Relaxed structures from a DFT study of Hf on Mo's site beside a vacancy of Se in free-standing monolayer 2H-MoSe2

They can include metastable forms and reference structures, such as a clean host or a free molecule. Learned potentials proposed many of the starting structures, and made any amorphous part.

A slab (HfMo35Se71, charge +2, net moment 4 μB), relaxed in r2SCAN+rVV10:
107
Lattice="19.822 0 0 -9.911 17.1663 0 0 0 19" pbc="T T F"
Se 3.331 1.919 7.821
Se 16.49 1.919 7.824
Se -0.001 2.024 7.805
Se -1.693 4.831 7.779
Se 1.692 4.832 7.777
Se -8.175 16.144 7.806
Se 8.173 16.145 7.808
Se 6.62 1.92 7.882
Se 9.911 1.917 7.892
Se 13.202 1.921 7.884
Se 4.969 4.781 7.879
Se 8.265 4.775 7.899
Se 11.557 4.775 7.9
Se 14.852 4.781 7.882
Se -3.319 7.643 7.879
Se -0.001 7.647 7.868
Se 3.318 7.644 7.878
Se 6.613 7.632 7.893
Se 9.911 7.63 7.902
Se 13.209 7.631 7.894
Se -4.952 10.482 7.893
Se -1.652 10.495 7.882
Se 1.651 10.495 7.882
Se 4.951 10.482 7.893
Se 8.259 10.48 7.898
Se 11.562 10.48 7.898
Se -6.574 13.31 7.872
Se -3.292 13.345 7.89
Se 3.292 13.346 7.89
Se 6.573 13.31 7.873
Se 9.911 13.343 7.894
Se 0 13.351 7.886
Se -4.905 16.202 7.862
Se -1.638 16.215 7.887
Se 1.638 16.216 7.888
Se 4.905 16.203 7.864
Hf 0 0.006 9.432
Mo -1.673 2.976 9.415
Mo 1.673 2.976 9.412
Mo 3.355 0.006 9.494
Mo 6.618 0.009 9.538
Mo 13.204 0.009 9.541
Mo 16.467 0.006 9.497
Mo 4.943 2.865 9.526
Mo 14.878 2.866 9.53
Mo -3.295 5.725 9.529
Mo 0 5.685 9.479
Mo 3.294 5.725 9.527
Mo -1.657 8.582 9.535
Mo 1.657 8.582 9.534
Mo 0 11.442 9.546
Mo -8.203 14.259 9.532
Mo -4.951 14.306 9.54
Mo -1.645 14.306 9.548
Mo 1.645 14.307 9.549
Mo 4.951 14.306 9.541
Mo 8.203 14.259 9.533
Mo 9.911 0.011 9.552
Mo 8.261 2.864 9.554
Mo 11.561 2.864 9.556
Mo 6.606 5.728 9.553
Mo 9.911 5.727 9.562
Mo 13.215 5.728 9.555
Mo 4.958 8.579 9.552
Mo 8.256 8.579 9.561
Mo 11.565 8.579 9.562
Mo 14.864 8.579 9.554
Mo -6.601 11.432 9.554
Mo -3.298 11.438 9.551
Mo 3.298 11.438 9.55
Mo 6.6 11.432 9.555
Mo 9.911 11.442 9.555
Se 3.211 1.922 11.129
Se 16.61 1.923 11.132
Se 6.589 1.916 11.199
Se 9.91 1.913 11.218
Se 13.231 1.916 11.202
Se -1.618 4.741 11.168
Se 1.619 4.74 11.167
Se 4.942 4.767 11.192
Se 8.255 4.77 11.216
Se 11.565 4.77 11.218
Se 14.88 4.768 11.195
Se -3.296 7.622 11.201
Se 0 7.595 11.166
Se 3.295 7.622 11.199
Se 6.603 7.627 11.22
Se 9.91 7.63 11.223
Se 13.218 7.628 11.222
Se -4.947 10.483 11.215
Se -1.646 10.481 11.206
Se 1.646 10.48 11.206
Se 4.946 10.483 11.214
Se 8.258 10.488 11.218
Se 11.563 10.489 11.218
Se -6.583 13.336 11.214
Se 0 13.349 11.21
Se 6.583 13.336 11.215
Se -3.3 13.353 11.205
Se 3.299 13.352 11.205
Se 9.911 13.369 11.187
Se -8.211 16.219 11.175
Se -4.942 16.227 11.189
Se -1.65 16.218 11.207
Se 1.649 16.217 11.208
Se 4.942 16.227 11.192
Se 8.212 16.219 11.176

A slab (HfMo35Se71, charge +2, net moment 2 μB), relaxed in r2SCAN+rVV10:
107
Lattice="19.822 0 0 -9.911 17.1663 0 0 0 19" pbc="T T F"
Se 3.34 1.925 7.806
Se 16.481 1.926 7.808
Se -0.001 2.017 7.847
Se -1.699 4.84 7.778
Se 1.697 4.841 7.777
Se -8.159 16.122 7.773
Se 8.157 16.122 7.774
Se 6.627 1.922 7.875
Se 9.911 1.917 7.891
Se 13.195 1.922 7.876
Se 4.973 4.784 7.881
Se 8.265 4.778 7.901
Se 11.556 4.777 7.902
Se 14.848 4.784 7.882
Se -3.319 7.646 7.881
Se -0.001 7.649 7.869
Se 3.318 7.646 7.88
Se 6.613 7.633 7.896
Se 9.911 7.629 7.907
Se 13.208 7.632 7.897
Se -4.95 10.478 7.895
Se -1.651 10.495 7.884
Se 1.65 10.495 7.883
Se 4.949 10.478 7.895
Se 8.257 10.476 7.899
Se 11.564 10.475 7.899
Se -6.566 13.299 7.862
Se -3.289 13.343 7.888
Se 0 13.349 7.886
Se 3.289 13.343 7.888
Se 6.565 13.299 7.862
Se 9.911 13.333 7.885
Se -4.899 16.201 7.851
Se -1.636 16.215 7.884
Se 1.636 16.215 7.884
Se 4.899 16.201 7.852
Mo -1.687 2.977 9.404
Mo 1.686 2.978 9.403
Hf 9.911 17.116 9.381
Mo 3.353 0.01 9.472
Mo 6.618 0.01 9.532
Mo 9.911 0.011 9.55
Mo 13.203 0.01 9.534
Mo 16.468 0.01 9.473
Mo 4.949 2.863 9.519
Mo 14.872 2.863 9.52
Mo -3.295 5.728 9.531
Mo 0 5.684 9.479
Mo 3.294 5.728 9.529
Mo -1.658 8.583 9.536
Mo 1.658 8.583 9.536
Mo 0 11.442 9.547
Mo -8.197 14.251 9.516
Mo -4.952 14.306 9.533
Mo -1.645 14.307 9.547
Mo 1.644 14.307 9.547
Mo 4.951 14.306 9.533
Mo 8.196 14.251 9.516
Mo 8.261 2.864 9.553
Mo 11.56 2.864 9.554
Mo 6.607 5.731 9.556
Mo 9.91 5.726 9.566
Mo 13.214 5.731 9.557
Mo 4.958 8.578 9.556
Mo 8.255 8.579 9.565
Mo 11.567 8.579 9.566
Mo 14.863 8.578 9.557
Mo -6.599 11.432 9.554
Mo -3.298 11.437 9.551
Mo 3.297 11.437 9.551
Mo 6.598 11.431 9.554
Mo 9.911 11.44 9.552
Se 3.209 1.924 11.119
Se 16.612 1.924 11.121
Se 6.589 1.914 11.197
Se 9.91 1.911 11.217
Se 13.231 1.914 11.198
Se -1.622 4.741 11.163
Se 1.622 4.741 11.162
Se 4.943 4.762 11.19
Se 8.255 4.768 11.219
Se 11.566 4.768 11.22
Se 14.878 4.762 11.192
Se -3.296 7.622 11.204
Se 0 7.592 11.165
Se 3.295 7.622 11.203
Se 6.602 7.628 11.226
Se 9.91 7.629 11.227
Se 13.219 7.628 11.227
Se -4.946 10.484 11.216
Se -1.647 10.481 11.208
Se 1.646 10.481 11.208
Se 4.946 10.484 11.216
Se 8.258 10.491 11.219
Se 11.563 10.491 11.219
Se -6.584 13.339 11.209
Se 6.583 13.338 11.209
Se -3.301 13.356 11.202
Se -0.001 13.35 11.21
Se 3.3 13.356 11.202
Se 9.911 13.374 11.174
Se -8.214 16.218 11.151
Se -4.951 16.232 11.176
Se -1.653 16.219 11.204
Se 1.652 16.219 11.204
Se 4.95 16.232 11.177
Se 8.214 16.218 11.152

A slab (HfMo35Se71, charge +2, net moment 6 μB), relaxed in r2SCAN+rVV10:
107
Lattice="19.822 0 0 -9.911 17.1663 0 0 0 19" pbc="T T F"
Se 3.414 1.866 7.767
Se 16.408 1.866 7.77
Se -0.002 2.019 7.845
Se -1.672 4.886 7.774
Se 1.67 4.887 7.773
Se -8.176 16.14 7.822
Se 8.174 16.14 7.823
Se 6.65 1.909 7.874
Se 9.911 1.909 7.89
Se 13.172 1.909 7.876
Se 4.984 4.783 7.859
Se 8.272 4.775 7.893
Se 11.55 4.775 7.894
Se 14.837 4.783 7.863
Se 6.618 7.638 7.893
Se 9.911 7.635 7.905
Se 13.204 7.638 7.894
Se -3.327 7.664 7.872
Se -0.001 7.7 7.855
Se 3.326 7.665 7.87
Se -4.957 10.489 7.901
Se -1.655 10.506 7.892
Se 1.655 10.506 7.892
Se 4.957 10.49 7.9
Se 8.261 10.484 7.907
Se 11.56 10.484 7.907
Se -6.575 13.309 7.879
Se -3.29 13.341 7.9
Se 0 13.348 7.898
Se 3.29 13.341 7.901
Se 6.574 13.31 7.88
Se 9.91 13.345 7.913
Se -4.888 16.179 7.863
Se -1.631 16.205 7.891
Se 1.632 16.205 7.892
Se 4.888 16.18 7.866
Mo 1.817 2.93 9.331
Mo 18.003 2.932 9.336
Hf 0 0 9.457
Mo 6.627 0.002 9.539
Mo 13.194 0.002 9.542
Mo 4.965 2.857 9.504
Mo 14.857 2.857 9.508
Mo -3.309 5.735 9.503
Mo 3.309 5.735 9.5
Mo 6.611 5.725 9.544
Mo 13.21 5.726 9.546
Mo -0.001 5.777 9.475
Mo -1.659 8.59 9.538
Mo 1.658 8.589 9.537
Mo -8.195 14.253 9.547
Mo 8.195 14.254 9.548
Mo -6.528 17.15 9.497
Mo 6.529 17.151 9.5
Mo 9.911 0.006 9.557
Mo 8.27 2.864 9.551
Mo 11.552 2.864 9.553
Mo 9.911 5.727 9.56
Mo 4.962 8.584 9.554
Mo 8.256 8.582 9.566
Mo 11.565 8.582 9.566
Mo 14.86 8.584 9.555
Mo -6.605 11.437 9.566
Mo -3.302 11.439 9.561
Mo 0 11.444 9.558
Mo 3.302 11.438 9.562
Mo 6.604 11.436 9.566
Mo 9.911 11.441 9.568
Mo -4.949 14.298 9.55
Mo -1.644 14.304 9.559
Mo 1.644 14.304 9.56
Mo 4.949 14.298 9.552
Se 3.255 1.902 11.131
Se 16.567 1.903 11.135
Se -1.627 4.724 11.108
Se 1.627 4.723 11.104
Se 6.6 1.917 11.193
Se 9.91 1.912 11.22
Se 13.221 1.917 11.195
Se 4.943 4.76 11.173
Se 8.256 4.771 11.213
Se 11.564 4.771 11.215
Se 14.879 4.761 11.175
Se -3.303 7.614 11.195
Se 0 7.631 11.182
Se 3.302 7.613 11.193
Se 6.604 7.621 11.219
Se 9.91 7.628 11.225
Se 13.217 7.622 11.22
Se -4.951 10.48 11.224
Se -1.651 10.482 11.216
Se 1.651 10.482 11.216
Se 4.95 10.479 11.224
Se 8.259 10.485 11.229
Se 11.563 10.485 11.229
Se -6.579 13.333 11.233
Se -3.297 13.349 11.217
Se -0.001 13.348 11.223
Se 3.296 13.348 11.218
Se 6.579 13.333 11.233
Se 9.911 13.369 11.199
Se -8.198 16.219 11.188
Se -4.926 16.215 11.198
Se -1.647 16.217 11.215
Se 1.646 16.216 11.216
Se 4.926 16.215 11.2
Se 8.2 16.219 11.19

A slab (HfMo35Se71, net moment 2 μB), relaxed in r2SCAN+rVV10:
107
Lattice="19.822 0 0 -9.911 17.1663 0 0 0 19" pbc="T T F"
Se 3.335 1.931 7.841
Se 16.495 1.916 7.836
Se 0.001 1.992 7.805
Se -1.686 4.831 7.794
Se 1.692 4.801 7.817
Se -8.173 16.14 7.76
Se 8.172 16.153 7.794
Se 6.621 1.918 7.9
Se 9.91 1.914 7.916
Se 13.201 1.917 7.897
Se 4.969 4.781 7.902
Se 8.264 4.776 7.92
Se 11.559 4.775 7.92
Se 14.855 4.779 7.898
Se -3.315 7.645 7.899
Se 0.003 7.644 7.884
Se 3.314 7.641 7.895
Se 6.612 7.633 7.918
Se 9.912 7.63 7.924
Se 13.21 7.634 7.917
Se -4.951 10.485 7.912
Se -1.653 10.494 7.902
Se 1.651 10.493 7.902
Se 4.949 10.481 7.908
Se 8.256 10.481 7.915
Se 11.566 10.482 7.918
Se -6.59 13.323 7.899
Se -3.297 13.347 7.906
Se -0.002 13.349 7.906
Se 3.291 13.342 7.901
Se 6.59 13.319 7.895
Se 9.915 13.33 7.891
Se -4.923 16.209 7.884
Se -1.643 16.212 7.904
Se 1.637 16.212 7.904
Se 4.904 16.196 7.874
Mo 1.657 2.918 9.437
Mo -1.652 2.966 9.413
Hf -9.856 17.122 9.414
Mo 3.32 0.027 9.498
Mo 4.953 2.867 9.544
Mo 14.877 2.862 9.537
Mo -3.291 5.724 9.541
Mo 0 5.689 9.495
Mo 3.294 5.731 9.546
Mo 4.944 14.302 9.549
Mo 8.251 14.286 9.532
Mo 11.57 14.28 9.535
Mo 6.567 17.157 9.497
Mo 6.617 0.006 9.554
Mo 9.909 0.002 9.568
Mo 13.204 0.006 9.551
Mo 8.258 2.867 9.572
Mo 11.566 2.863 9.571
Mo 6.608 5.728 9.573
Mo 9.911 5.725 9.581
Mo 13.219 5.726 9.571
Mo -4.954 8.582 9.572
Mo -1.653 8.58 9.551
Mo 1.657 8.579 9.551
Mo 4.951 8.58 9.57
Mo 8.259 8.583 9.58
Mo 11.564 8.581 9.58
Mo -6.596 11.435 9.571
Mo -3.3 11.441 9.567
Mo -0.001 11.44 9.562
Mo 3.3 11.44 9.565
Mo 6.595 11.431 9.567
Mo 9.909 11.442 9.566
Mo -4.951 14.307 9.553
Mo -1.65 14.305 9.564
Mo 1.648 14.303 9.563
Se 3.222 1.924 11.148
Se 16.622 1.915 11.126
Se 6.59 1.909 11.216
Se 9.911 1.908 11.228
Se 13.238 1.91 11.212
Se -1.611 4.731 11.175
Se 1.619 4.723 11.168
Se 4.941 4.766 11.209
Se 8.255 4.769 11.235
Se 11.57 4.768 11.232
Se 14.887 4.76 11.206
Se -3.291 7.618 11.214
Se 0.002 7.59 11.181
Se 3.292 7.621 11.218
Se 6.602 7.631 11.234
Se 9.911 7.631 11.24
Se 13.221 7.628 11.235
Se -4.947 10.488 11.231
Se -1.648 10.48 11.219
Se 1.648 10.48 11.217
Se 4.946 10.487 11.229
Se 8.256 10.496 11.23
Se 11.563 10.496 11.23
Se -0.001 13.348 11.221
Se -6.607 13.357 11.211
Se -3.307 13.357 11.219
Se 3.303 13.352 11.218
Se 6.606 13.353 11.206
Se 9.913 13.368 11.201
Se -8.229 16.237 11.213
Se -4.969 16.237 11.188
Se -1.656 16.215 11.221
Se 1.653 16.214 11.219
Se 4.951 16.222 11.193
Se 8.226 16.235 11.173

A slab (HfMo35Se71, net moment 2 μB), relaxed in r2SCAN+rVV10:
107
Lattice="19.822 0 0 -9.911 17.1663 0 0 0 19" pbc="T T F"
Se 3.334 1.932 7.834
Se 16.487 1.933 7.834
Se 0 2.004 7.758
Se -1.691 4.802 7.816
Se 1.69 4.802 7.816
Se -8.193 16.147 7.827
Se 8.193 16.148 7.826
Se 6.62 1.919 7.905
Se 9.911 1.916 7.921
Se 13.202 1.919 7.905
Se 4.969 4.782 7.904
Se 8.264 4.777 7.923
Se 11.558 4.777 7.923
Se 14.852 4.782 7.904
Se -3.314 7.641 7.898
Se 0 7.64 7.883
Se 3.313 7.641 7.898
Se 6.612 7.634 7.921
Se 9.911 7.633 7.932
Se 13.209 7.634 7.921
Se -4.951 10.483 7.918
Se -1.651 10.493 7.903
Se 1.651 10.493 7.903
Se 4.95 10.483 7.918
Se 8.259 10.487 7.923
Se 11.562 10.487 7.923
Se -6.568 13.314 7.889
Se -3.291 13.348 7.908
Se 3.291 13.348 7.908
Se 6.568 13.314 7.889
Se 0 13.352 7.909
Se 9.911 13.357 7.929
Se -4.921 16.212 7.889
Se -1.64 16.215 7.905
Se 1.639 16.215 7.905
Se 4.921 16.212 7.889
Mo -1.651 2.904 9.425
Mo 1.651 2.905 9.426
Mo 3.322 0.037 9.504
Mo 16.499 0.037 9.503
Hf -0.001 0.068 9.451
Mo 4.946 2.868 9.546
Mo 14.875 2.868 9.546
Mo -3.295 5.729 9.546
Mo 0 5.686 9.493
Mo 3.295 5.729 9.546
Mo 6.622 0.005 9.557
Mo 9.911 0.002 9.571
Mo 13.2 0.005 9.557
Mo 8.256 2.868 9.576
Mo 11.566 2.868 9.576
Mo 6.608 5.728 9.576
Mo 9.911 5.725 9.586
Mo 13.214 5.728 9.576
Mo -4.952 8.578 9.574
Mo -1.654 8.579 9.552
Mo 1.654 8.579 9.552
Mo 4.951 8.578 9.574
Mo 8.255 8.587 9.586
Mo 11.566 8.587 9.585
Mo -6.6 11.438 9.576
Mo -3.296 11.442 9.569
Mo 0 11.44 9.564
Mo 3.295 11.442 9.569
Mo 6.599 11.438 9.576
Mo 9.911 11.444 9.578
Mo -8.182 14.271 9.551
Mo -4.948 14.302 9.557
Mo -1.647 14.309 9.566
Mo 1.647 14.309 9.566
Mo 4.948 14.302 9.557
Mo 8.182 14.271 9.551
Se 3.211 1.929 11.152
Se 6.587 1.911 11.217
Se 9.911 1.91 11.231
Se 13.235 1.911 11.217
Se 16.61 1.929 11.152
Se -1.615 4.713 11.159
Se 1.615 4.713 11.159
Se 4.938 4.766 11.212
Se 8.254 4.77 11.239
Se 11.568 4.77 11.239
Se 14.884 4.767 11.211
Se -3.288 7.617 11.219
Se 0 7.584 11.181
Se 3.288 7.618 11.219
Se 6.6 7.63 11.239
Se 9.911 7.633 11.242
Se 13.222 7.63 11.239
Se -4.943 10.485 11.23
Se -1.645 10.478 11.221
Se 1.645 10.479 11.221
Se 4.943 10.485 11.23
Se 8.257 10.498 11.239
Se 11.565 10.498 11.239
Se -6.575 13.343 11.236
Se 0 13.349 11.223
Se 6.575 13.343 11.236
Se -3.298 13.357 11.222
Se 3.298 13.357 11.222
Se 9.911 13.386 11.193
Se -8.225 16.229 11.188
Se -4.964 16.239 11.191
Se -1.653 16.216 11.226
Se 1.653 16.216 11.226
Se 4.964 16.24 11.19
Se 8.225 16.229 11.188

A slab (HfMo35Se71), relaxed in r2SCAN+rVV10:
107
Lattice="19.822 0 0 -9.911 17.1663 0 0 0 19" pbc="T T F"
Se -8.131 16.097 7.746
Se 8.131 16.098 7.748
Se 3.364 1.931 7.83
Se 16.457 1.93 7.831
Se -1.708 4.834 7.833
Se 1.707 4.833 7.832
Se 6.634 1.92 7.9
Se 9.911 1.915 7.922
Se 13.188 1.92 7.901
Se 4.976 4.793 7.917
Se 8.266 4.782 7.93
Se 11.556 4.782 7.931
Se 14.846 4.792 7.918
Se 0 7.635 7.911
Se 6.614 7.638 7.934
Se 9.911 7.635 7.941
Se 13.208 7.638 7.935
Se -3.317 7.65 7.916
Se 3.317 7.65 7.915
Se -4.946 10.477 7.927
Se -1.649 10.487 7.919
Se 1.649 10.487 7.919
Se 4.946 10.478 7.927
Se 8.256 10.48 7.93
Se 11.566 10.48 7.93
Se -6.568 13.296 7.895
Se -3.287 13.336 7.912
Se 0 13.343 7.917
Se 3.288 13.337 7.912
Se 6.569 13.297 7.896
Se 9.911 13.326 7.911
Se -4.902 16.199 7.882
Se -1.635 16.208 7.906
Se 1.636 16.208 7.907
Se 4.902 16.199 7.883
Se -0.001 1.96 8.057
Mo 1.726 2.96 9.446
Mo 18.096 2.961 9.446
Hf 9.914 16.965 9.372
Mo 3.336 0.028 9.481
Mo 16.485 0.027 9.482
Mo 4.967 2.866 9.546
Mo 14.855 2.865 9.547
Mo 0 5.681 9.525
Mo -8.21 14.267 9.532
Mo 8.211 14.268 9.533
Mo 6.628 0.006 9.553
Mo 9.911 0 9.573
Mo 13.194 0.006 9.555
Mo 8.261 2.869 9.578
Mo 11.561 2.869 9.579
Mo -3.301 5.744 9.569
Mo 3.301 5.744 9.568
Mo 6.614 5.733 9.587
Mo 9.911 5.727 9.594
Mo 13.208 5.733 9.588
Mo -4.954 8.581 9.591
Mo -1.657 8.578 9.573
Mo 1.657 8.578 9.573
Mo 4.954 8.581 9.59
Mo 8.258 8.585 9.596
Mo 11.564 8.585 9.597
Mo -6.591 11.427 9.583
Mo -3.295 11.438 9.581
Mo 0 11.437 9.578
Mo 3.295 11.438 9.581
Mo 6.591 11.428 9.584
Mo 9.911 11.438 9.578
Mo -4.943 14.294 9.555
Mo -1.647 14.303 9.571
Mo 1.648 14.303 9.572
Mo 4.944 14.294 9.556
Se 3.25 1.918 11.154
Se 6.6 1.908 11.22
Se 9.911 1.907 11.234
Se 13.222 1.908 11.221
Se 16.573 1.918 11.155
Se -1.636 4.738 11.197
Se 1.636 4.737 11.196
Se 4.951 4.763 11.219
Se 8.258 4.768 11.246
Se 11.564 4.769 11.247
Se 14.871 4.763 11.22
Se -3.298 7.628 11.243
Se 0 7.587 11.203
Se 3.298 7.628 11.242
Se -4.944 10.489 11.247
Se -1.646 10.481 11.238
Se 1.646 10.481 11.238
Se 4.944 10.488 11.247
Se 8.259 10.5 11.246
Se 11.563 10.5 11.246
Se -6.592 13.346 11.223
Se 0 13.35 11.232
Se 6.593 13.347 11.224
Se -3.301 13.356 11.229
Se 3.301 13.356 11.229
Se 9.911 13.382 11.191
Se -8.209 16.221 11.185
Se -4.963 16.235 11.178
Se -1.654 16.214 11.227
Se 1.653 16.214 11.227
Se 4.963 16.235 11.18
Se 8.211 16.223 11.184
Se 6.605 7.632 11.253
Se 9.911 7.633 11.254
Se 13.216 7.632 11.253

A slab (HfMo35Se71, net moment 4 μB), relaxed in r2SCAN+rVV10:
107
Lattice="19.822 0 0 -9.911 17.1663 0 0 0 19" pbc="T T F"
Se 3.374 1.886 7.798
Se 16.448 1.886 7.8
Se -0.001 2.014 7.847
Se -1.68 4.871 7.773
Se 1.678 4.871 7.773
Se -8.174 16.154 7.811
Se 8.173 16.154 7.812
Se 6.636 1.91 7.881
Se 9.911 1.909 7.898
Se 13.186 1.91 7.882
Se 4.972 4.783 7.876
Se 8.266 4.774 7.901
Se 11.555 4.774 7.902
Se 14.849 4.783 7.877
Se 6.613 7.639 7.904
Se 9.911 7.633 7.91
Se 13.208 7.638 7.905
Se -3.319 7.66 7.883
Se -0.001 7.664 7.877
Se 3.318 7.66 7.882
Se -4.953 10.49 7.905
Se -1.652 10.501 7.898
Se 1.651 10.501 7.898
Se 4.952 10.49 7.905
Se 8.257 10.487 7.914
Se 11.564 10.487 7.914
Se -6.595 13.323 7.903
Se -3.292 13.341 7.901
Se 0 13.349 7.902
Se 3.292 13.341 7.902
Se 6.594 13.324 7.903
Se 9.91 13.337 7.898
Se -4.897 16.186 7.872
Se -1.636 16.206 7.896
Se 1.636 16.206 7.896
Se 4.898 16.187 7.874
Mo 1.756 2.964 9.37
Mo 18.066 2.966 9.373
Mo 6.625 0.003 9.544
Mo 13.197 0.003 9.545
Mo 4.959 2.854 9.515
Mo 14.863 2.855 9.517
Mo -3.301 5.738 9.516
Mo -0.001 5.72 9.489
Mo 3.3 5.738 9.515
Mo -1.656 8.59 9.545
Mo 1.656 8.589 9.545
Mo 8.253 14.282 9.547
Mo 11.568 14.281 9.546
Hf 9.911 17.137 9.453
Mo -6.542 17.154 9.504
Mo 6.542 17.155 9.507
Mo 9.911 0.003 9.558
Mo 8.263 2.863 9.555
Mo 11.558 2.863 9.556
Mo 6.608 5.726 9.551
Mo 9.911 5.725 9.564
Mo 13.213 5.726 9.552
Mo -4.956 8.587 9.561
Mo 4.955 8.586 9.56
Mo 8.26 8.582 9.569
Mo 11.561 8.582 9.569
Mo -6.596 11.433 9.568
Mo -3.301 11.441 9.564
Mo 0 11.444 9.561
Mo 3.3 11.441 9.564
Mo 6.595 11.432 9.568
Mo 9.91 11.445 9.568
Mo -4.941 14.3 9.553
Mo -1.647 14.303 9.56
Mo 1.646 14.303 9.561
Mo 4.941 14.301 9.554
Se 3.238 1.909 11.132
Se 16.583 1.91 11.134
Se -1.631 4.728 11.145
Se 1.631 4.727 11.143
Se 6.593 1.915 11.198
Se 9.91 1.91 11.217
Se 13.228 1.915 11.2
Se 4.937 4.761 11.179
Se 8.254 4.769 11.215
Se 11.567 4.769 11.216
Se 14.884 4.762 11.18
Se -3.297 7.618 11.203
Se 0 7.606 11.179
Se 3.296 7.617 11.202
Se 6.603 7.624 11.219
Se 9.91 7.628 11.227
Se 13.218 7.625 11.22
Se -4.947 10.485 11.227
Se -1.649 10.483 11.218
Se 1.648 10.482 11.217
Se 4.947 10.484 11.227
Se 8.256 10.49 11.226
Se 11.565 10.49 11.226
Se -6.602 13.348 11.212
Se -3.299 13.35 11.219
Se 0 13.349 11.221
Se 3.298 13.35 11.22
Se 6.601 13.348 11.212
Se 9.911 13.362 11.214
Se -8.205 16.234 11.202
Se -4.932 16.217 11.198
Se -1.649 16.216 11.214
Se 1.648 16.216 11.215
Se 4.932 16.217 11.199
Se 8.205 16.234 11.203

A slab (HfMo35Se71, charge +1, net moment 1 μB), relaxed in r2SCAN+rVV10:
107
Lattice="19.822 0 0 -9.911 17.1663 0 0 0 19" pbc="T T F"
Se 3.336 1.936 7.831
Se 16.489 1.919 7.818
Se -0.003 2.021 7.766
Se -1.689 4.838 7.778
Se 1.696 4.802 7.811
Se -8.184 16.137 7.795
Se 8.181 16.148 7.814
Se 6.622 1.919 7.892
Se 9.907 1.917 7.906
Se 13.199 1.92 7.887
Se 4.971 4.782 7.895
Se 8.264 4.777 7.911
Se 11.557 4.776 7.911
Se 14.851 4.782 7.886
Se -3.317 7.644 7.889
Se 0.003 7.645 7.874
Se 3.317 7.641 7.886
Se 6.614 7.631 7.909
Se 9.91 7.63 7.919
Se 13.208 7.633 7.907
Se -4.952 10.482 7.907
Se -1.652 10.495 7.892
Se 1.651 10.493 7.892
Se 4.951 10.479 7.904
Se 8.259 10.481 7.91
Se 11.563 10.48 7.91
Se -6.571 13.312 7.88
Se -3.293 13.348 7.898
Se 3.289 13.343 7.895
Se 6.571 13.307 7.873
Se 9.913 13.343 7.907
Se -0.003 13.35 7.896
Se -4.923 16.214 7.879
Se -1.642 16.215 7.893
Se 1.635 16.214 7.893
Se 4.9 16.197 7.86
Hf 0.036 0.043 9.418
Mo 1.659 2.914 9.433
Mo -1.659 2.969 9.395
Mo 3.317 0.036 9.495
Mo 6.621 0.007 9.546
Mo 13.204 0.007 9.541
Mo 16.461 0.001 9.488
Mo 4.954 2.867 9.54
Mo 14.88 2.865 9.527
Mo -3.294 5.721 9.531
Mo -0.001 5.687 9.483
Mo 3.298 5.734 9.54
Mo -1.653 8.582 9.542
Mo 1.658 8.579 9.542
Mo -8.196 14.265 9.538
Mo -4.951 14.304 9.547
Mo 4.95 14.304 9.542
Mo 8.193 14.259 9.533
Mo 9.909 0.005 9.559
Mo 8.257 2.869 9.565
Mo 11.563 2.864 9.563
Mo 6.61 5.728 9.568
Mo 9.911 5.724 9.575
Mo 13.217 5.728 9.563
Mo 4.954 8.576 9.564
Mo 8.256 8.584 9.575
Mo 11.566 8.582 9.574
Mo 14.865 8.577 9.564
Mo -6.603 11.435 9.565
Mo -3.297 11.441 9.559
Mo -0.001 11.441 9.554
Mo 3.298 11.44 9.558
Mo 6.6 11.435 9.563
Mo 9.912 11.441 9.565
Mo -1.648 14.309 9.556
Mo 1.645 14.307 9.554
Se 3.22 1.931 11.147
Se 16.625 1.92 11.119
Se 6.593 1.91 11.211
Se 9.91 1.91 11.222
Se 13.237 1.913 11.202
Se -1.612 4.728 11.162
Se 1.621 4.723 11.157
Se 4.942 4.768 11.204
Se 8.256 4.769 11.231
Se 11.569 4.767 11.226
Se 14.885 4.761 11.198
Se -3.291 7.616 11.205
Se 0.002 7.589 11.172
Se 3.292 7.622 11.213
Se 6.602 7.629 11.231
Se 9.911 7.63 11.234
Se 13.221 7.627 11.231
Se -4.946 10.484 11.222
Se -1.646 10.48 11.213
Se 1.647 10.48 11.211
Se 4.945 10.483 11.221
Se 8.257 10.494 11.228
Se 11.564 10.492 11.229
Se -6.581 13.342 11.222
Se -0.001 13.349 11.214
Se 6.581 13.341 11.221
Se -3.3 13.357 11.212
Se 3.299 13.354 11.209
Se 9.911 13.377 11.186
Se -8.228 16.225 11.184
Se -4.966 16.24 11.182
Se -1.653 16.217 11.216
Se 1.651 16.217 11.211
Se 4.946 16.227 11.189
Se 8.221 16.233 11.155
